Relaxed surfaces of MgTa2O6 (P42/mnm)

Miller indices refer to the conventional cell with roughly a = 4.7 Å, c = 9.2 Å. A slab's termination, or an adsorbate's site, needn't be the most stable one. Unless it was free, the lattice is the bulk crystal's, which may come from another functional.

A (110) slab with H2O added as an adsorbate (2 H, 6 Mg, 37 O and 12 Ta atoms), relaxed in r2SCAN with the first 18 atoms held:
57
Lattice="6.6809 0 0 0 9.1911 0 0 0 24.2844" pbc="T T F"
O 6.674 0.001 6.25
O 6.67 2.969 6.258
O 6.676 6.224 6.259
O 2.071 1.633 7.385
O 4.6 1.636 7.399
Ta 6.676 1.564 7.382
O 2.11 4.599 7.396
O 4.557 4.596 7.398
Mg 6.674 4.596 7.368
O 2.067 7.559 7.397
O 4.596 7.562 7.386
Ta 6.672 7.627 7.384
Mg 3.333 0.002 7.568
Ta 3.333 3.046 7.71
Ta 3.334 6.149 7.71
O 6.675 0.003 8.821
O 6.678 2.936 8.937
O 6.671 6.262 8.939
O 3.331 0.049 9.617
O 3.332 3.037 9.571
O 3.336 6.158 9.557
Mg 6.678 0.006 10.808
Ta 3.333 7.787 10.811
O 1.387 1.637 10.913
O 5.285 1.63 10.911
Ta 6.676 3.065 10.861
O 1.269 4.604 10.905
Mg 3.336 4.604 10.949
O 5.4 4.604 10.899
Ta 6.673 6.14 10.875
O 1.398 7.566 10.886
O 5.267 7.568 10.888
Ta 3.338 1.626 11.069
O 3.329 0.003 12.178
O 3.334 6.194 12.187
O 3.339 3.024 12.321
O 0.004 0.02 12.904
O 6.669 2.958 12.886
O 6.669 6.261 12.878
Ta 3.342 6.117 14.011
Ta 6.642 1.416 14.171
Mg 3.318 9.163 14.19
O 2.011 1.595 14.347
O 4.642 1.579 14.287
O 2.085 4.615 14.338
O 4.576 4.615 14.299
Mg 6.67 4.552 14.281
O 2.052 7.536 14.399
O 4.604 7.543 14.406
Ta 3.314 3.031 14.467
Ta 6.678 7.506 14.454
O 6.673 9.17 15.468
O 6.629 2.96 15.57
O 6.671 6.127 15.576
H 0.516 2.974 16.344
O 3.405 3.041 16.363
H 4.203 3.173 16.883

A (110) slab with H2O added as an adsorbate (2 H, 6 Mg, 37 O and 12 Ta atoms), relaxed in r2SCAN with the first 18 atoms held:
57
Lattice="6.6809 0 0 0 9.1911 0 0 0 24.2844" pbc="T T F"
O 6.674 0.001 6.25
O 6.67 2.969 6.258
O 6.676 6.224 6.259
O 2.071 1.633 7.385
O 4.6 1.636 7.399
Ta 6.676 1.564 7.382
O 2.11 4.599 7.396
O 4.557 4.596 7.398
Mg 6.674 4.596 7.368
O 2.067 7.559 7.397
O 4.596 7.562 7.386
Ta 6.672 7.627 7.384
Mg 3.333 0.002 7.568
Ta 3.333 3.046 7.71
Ta 3.334 6.149 7.71
O 6.675 0.003 8.821
O 6.678 2.936 8.937
O 6.671 6.262 8.939
O 3.336 0.05 9.618
O 3.334 3.037 9.571
O 3.338 6.159 9.557
Mg 6.679 0.006 10.807
Ta 3.332 7.787 10.811
O 1.388 1.636 10.909
O 5.286 1.63 10.915
Ta 6.677 3.065 10.861
O 1.269 4.603 10.902
Mg 3.336 4.604 10.949
O 5.401 4.603 10.903
Ta 6.675 6.139 10.875
O 1.399 7.568 10.879
O 5.267 7.565 10.894
Ta 3.337 1.624 11.069
O 3.324 0.003 12.179
O 3.322 6.195 12.187
O 3.334 3.025 12.32
O 0.014 0.019 12.902
O 0 2.958 12.887
O 0.002 6.262 12.878
Ta 3.35 6.116 14.012
Ta 6.639 1.413 14.168
Mg 3.318 9.162 14.194
O 4.644 1.574 14.274
O 4.582 4.618 14.27
Mg 6.669 4.551 14.285
O 2.01 1.598 14.361
O 2.09 4.614 14.362
O 2.055 7.535 14.409
O 4.608 7.543 14.397
Ta 3.315 3.031 14.462
Ta 0.005 7.504 14.454
O 6.669 9.17 15.466
O 6.612 2.959 15.577
O 6.663 6.126 15.576
H 0.517 2.963 16.336
O 3.481 3.048 16.35
H 4.327 3.096 16.808

A (110) slab with NH3 added as an adsorbate (3 H, 6 Mg, 1 N, 36 O and 12 Ta atoms), relaxed in r2SCAN with the first 18 atoms held:
58
Lattice="6.6809 0 0 0 9.1911 0 0 0 24.2844" pbc="T T F"
O 6.674 0.001 6.25
O 6.67 2.969 6.258
O 6.676 6.224 6.259
O 2.071 1.633 7.385
O 4.6 1.636 7.399
Ta 6.676 1.564 7.382
O 2.11 4.599 7.396
O 4.557 4.596 7.398
Mg 6.674 4.596 7.368
O 2.067 7.559 7.397
O 4.596 7.562 7.386
Ta 6.672 7.627 7.384
Mg 3.333 0.002 7.568
Ta 3.333 3.046 7.71
Ta 3.334 6.149 7.71
O 6.675 0.003 8.821
O 6.678 2.936 8.937
O 6.671 6.262 8.939
O 3.331 0.05 9.614
O 3.33 3.038 9.571
O 3.336 6.16 9.557
Mg 6.67 0.005 10.81
Ta 3.334 7.792 10.807
O 1.381 1.633 10.916
O 5.282 1.632 10.908
Ta 6.668 3.062 10.86
O 1.268 4.6 10.906
Mg 3.335 4.605 10.947
O 5.4 4.606 10.901
Ta 6.679 6.138 10.875
O 1.4 7.572 10.886
O 5.268 7.561 10.893
Ta 3.33 1.634 11.075
O 3.346 0.006 12.177
O 3.326 6.194 12.184
O 3.332 3.028 12.319
O 6.666 0.019 12.91
O 6.656 2.951 12.889
O 0.012 6.258 12.882
Ta 3.367 6.119 14.006
Ta 0.041 1.42 14.179
Mg 3.351 9.163 14.183
O 2.035 1.561 14.294
Mg 0.007 4.553 14.293
O 4.606 4.618 14.268
O 4.653 1.605 14.405
O 2.123 4.627 14.408
O 2.071 7.539 14.398
O 4.623 7.542 14.409
Ta 3.362 3.038 14.5
Ta 0.02 7.509 14.452
O 0.013 9.168 15.474
O 0.03 2.956 15.567
O 0.004 6.133 15.583
H 0.668 2.955 16.285
N 3.298 3.102 16.476
H 2.941 3.873 17.021
H 3.822 2.475 17.071

A (110) slab with NH3 added as an adsorbate (3 H, 6 Mg, 1 N, 36 O and 12 Ta atoms), relaxed in r2SCAN with the first 18 atoms held:
58
Lattice="6.6809 0 0 0 9.1911 0 0 0 24.2844" pbc="T T F"
O 6.674 0.001 6.25
O 6.67 2.969 6.258
O 6.676 6.224 6.259
O 2.071 1.633 7.385
O 4.6 1.636 7.399
Ta 6.676 1.564 7.382
O 2.11 4.599 7.396
O 4.557 4.596 7.398
Mg 6.674 4.596 7.368
O 2.067 7.559 7.397
O 4.596 7.562 7.386
Ta 6.672 7.627 7.384
Mg 3.333 0.002 7.568
Ta 3.333 3.046 7.71
Ta 3.334 6.149 7.71
O 6.675 0.003 8.821
O 6.678 2.936 8.937
O 6.671 6.262 8.939
O 3.318 0.042 9.616
O 3.323 3.038 9.566
O 3.329 6.151 9.558
Ta 3.338 7.746 10.832
Mg 6.669 0.01 10.879
O 1.392 1.643 10.917
O 5.26 1.637 10.889
Ta 6.665 3.073 10.881
O 1.269 4.603 10.912
Mg 3.328 4.595 10.921
O 5.389 4.603 10.884
Ta 6.671 6.134 10.885
O 1.406 7.561 10.901
O 5.262 7.575 10.864
Ta 3.329 1.552 10.97
O 3.369 6.179 12.188
O 3.346 9.188 12.162
O 3.338 3.027 12.28
O 6.623 2.942 12.86
O 6.62 6.27 12.853
O 6.637 0.012 12.968
Ta 3.335 6.15 14.023
Ta 3.273 3.039 14.225
Mg 3.332 9.175 14.172
O 2.035 1.561 14.3
O 2.064 4.646 14.266
Ta 6.641 1.542 14.359
O 4.585 1.637 14.446
O 4.529 4.609 14.433
Mg 6.64 4.581 14.357
O 2.057 7.555 14.371
O 4.591 7.568 14.419
Ta 6.666 7.604 14.407
O 0.099 2.95 15.538
O 0 6.198 15.535
O 6.671 9.186 15.531
H 1.749 3.102 16.429
N 2.788 3.112 16.45
H 3.097 3.944 16.938
H 3.111 2.312 16.984

A (110) slab with NH3 added as an adsorbate (3 H, 6 Mg, 1 N, 36 O and 12 Ta atoms), relaxed in r2SCAN with the first 18 atoms held:
58
Lattice="6.6809 0 0 0 9.1911 0 0 0 24.2844" pbc="T T F"
O 6.674 0.001 6.25
O 6.67 2.969 6.258
O 6.676 6.224 6.259
O 2.071 1.633 7.385
O 4.6 1.636 7.399
Ta 6.676 1.564 7.382
O 2.11 4.599 7.396
O 4.557 4.596 7.398
Mg 6.674 4.596 7.368
O 2.067 7.559 7.397
O 4.596 7.562 7.386
Ta 6.672 7.627 7.384
Mg 3.333 0.002 7.568
Ta 3.333 3.046 7.71
Ta 3.334 6.149 7.71
O 6.675 0.003 8.821
O 6.678 2.936 8.937
O 6.671 6.262 8.939
O 3.325 0.002 9.624
O 3.325 3.027 9.559
O 3.329 6.168 9.559
Mg 6.667 0.001 10.89
Ta 3.333 1.481 10.913
O 1.404 1.64 10.912
O 5.26 1.632 10.888
Ta 6.67 3.07 10.884
O 1.272 4.598 10.899
Mg 3.332 4.598 10.864
O 5.39 4.598 10.875
Ta 6.669 6.125 10.886
O 1.403 7.557 10.912
O 5.259 7.561 10.889
Ta 3.332 7.714 10.915
O 3.336 0.003 12.191
O 3.355 3.056 12.2
O 3.356 6.14 12.204
O 6.647 2.946 12.853
O 6.644 6.249 12.854
O 6.645 0 12.968
Ta 3.341 3.051 14.049
Ta 3.34 6.144 14.052
O 2.05 1.678 14.349
O 2.049 7.518 14.347
Mg 3.319 0.002 14.441
Ta 6.667 1.579 14.38
O 4.602 1.656 14.412
O 2.111 4.598 14.38
O 4.558 4.596 14.414
Mg 6.674 4.597 14.433
O 4.6 7.539 14.424
Ta 6.664 7.616 14.382
O 0.047 0.003 15.533
O 6.678 2.957 15.549
O 0.005 6.235 15.548
N 3.023 0.006 16.58
H 2.013 9.167 16.711
H 3.364 0.834 17.056
H 3.417 8.407 17.078

A (110) slab with NH3 added as an adsorbate (3 H, 6 Mg, 1 N, 36 O and 12 Ta atoms), relaxed in r2SCAN with the first 18 atoms held:
58
Lattice="6.6809 0 0 0 9.1911 0 0 0 24.2844" pbc="T T F"
O 6.674 0.001 6.25
O 6.67 2.969 6.258
O 6.676 6.224 6.259
O 2.071 1.633 7.385
O 4.6 1.636 7.399
Ta 6.676 1.564 7.382
O 2.11 4.599 7.396
O 4.557 4.596 7.398
Mg 6.674 4.596 7.368
O 2.067 7.559 7.397
O 4.596 7.562 7.386
Ta 6.672 7.627 7.384
Mg 3.333 0.002 7.568
Ta 3.333 3.046 7.71
Ta 3.334 6.149 7.71
O 6.675 0.003 8.821
O 6.678 2.936 8.937
O 6.671 6.262 8.939
O 3.332 0.049 9.614
O 3.33 3.038 9.57
O 3.336 6.159 9.557
Mg 6.671 0.005 10.809
Ta 3.333 7.792 10.807
O 1.381 1.633 10.915
O 5.282 1.633 10.91
Ta 6.67 3.063 10.859
O 1.268 4.6 10.905
Mg 3.336 4.605 10.947
O 5.401 4.606 10.902
Ta 6.678 6.139 10.876
O 1.399 7.572 10.884
O 5.268 7.561 10.894
Ta 3.331 1.634 11.075
O 3.345 0.005 12.177
O 3.323 6.194 12.184
O 3.332 3.03 12.316
O 6.665 0.018 12.909
O 6.661 2.953 12.892
O 0.016 6.259 12.882
Ta 3.373 6.118 14.006
Ta 0.034 1.42 14.176
Mg 3.349 9.162 14.183
O 2.035 1.563 14.291
Mg 0.008 4.553 14.296
O 4.607 4.619 14.258
O 4.652 1.602 14.397
O 2.124 4.625 14.413
O 2.073 7.538 14.403
O 4.625 7.542 14.408
Ta 3.355 3.036 14.497
Ta 0.025 7.508 14.454
O 0.017 9.169 15.474
O 0.022 2.956 15.565
O 0.004 6.133 15.584
H 0.617 2.942 16.318
N 3.331 3.098 16.473
H 3.906 2.5 17.05
H 2.966 3.862 17.023

A (110) slab (6 Mg, 36 O and 12 Ta atoms), relaxed in r2SCAN with the first 18 atoms held:
54
Lattice="6.6809 0 0 0 9.1911 0 0 0 24.2844" pbc="T T F"
O 6.674 0.001 6.25
O 6.67 2.969 6.258
O 6.676 6.224 6.259
O 2.071 1.633 7.385
O 4.6 1.636 7.399
Ta 6.676 1.564 7.382
O 2.11 4.599 7.396
O 4.557 4.596 7.398
Mg 6.674 4.596 7.368
O 2.067 7.559 7.397
O 4.596 7.562 7.386
Ta 6.672 7.627 7.384
Mg 3.333 0.002 7.568
Ta 3.333 3.046 7.71
Ta 3.334 6.149 7.71
O 6.675 0.003 8.821
O 6.678 2.936 8.937
O 6.671 6.262 8.939
O 3.334 0.003 9.617
O 3.33 3.039 9.562
O 3.335 6.158 9.562
Mg 6.672 0.003 10.893
Ta 3.332 1.491 10.894
O 1.408 1.636 10.892
O 5.258 1.638 10.893
Ta 6.673 3.072 10.891
O 1.277 4.599 10.892
Mg 3.334 4.599 10.894
O 5.39 4.599 10.894
Ta 6.675 6.125 10.894
O 1.408 7.56 10.893
O 5.259 7.559 10.893
Ta 3.334 7.705 10.894
O 3.334 0.003 12.171
O 3.33 3.039 12.225
O 3.336 6.159 12.225
O 0 2.936 12.846
O 6.673 6.261 12.848
O 6.67 0.004 12.964
Ta 3.331 3.048 14.077
Ta 3.34 6.151 14.078
Mg 3.335 0.004 14.221
O 2.071 1.633 14.398
O 4.6 1.64 14.391
Ta 6.675 1.568 14.402
O 2.112 4.602 14.397
O 4.559 4.598 14.383
Mg 6.675 4.6 14.419
O 2.069 7.561 14.39
O 4.597 7.566 14.401
Ta 6.677 7.632 14.403
O 6.677 0.004 15.536
O 6.672 2.973 15.526
O 6.673 6.227 15.527
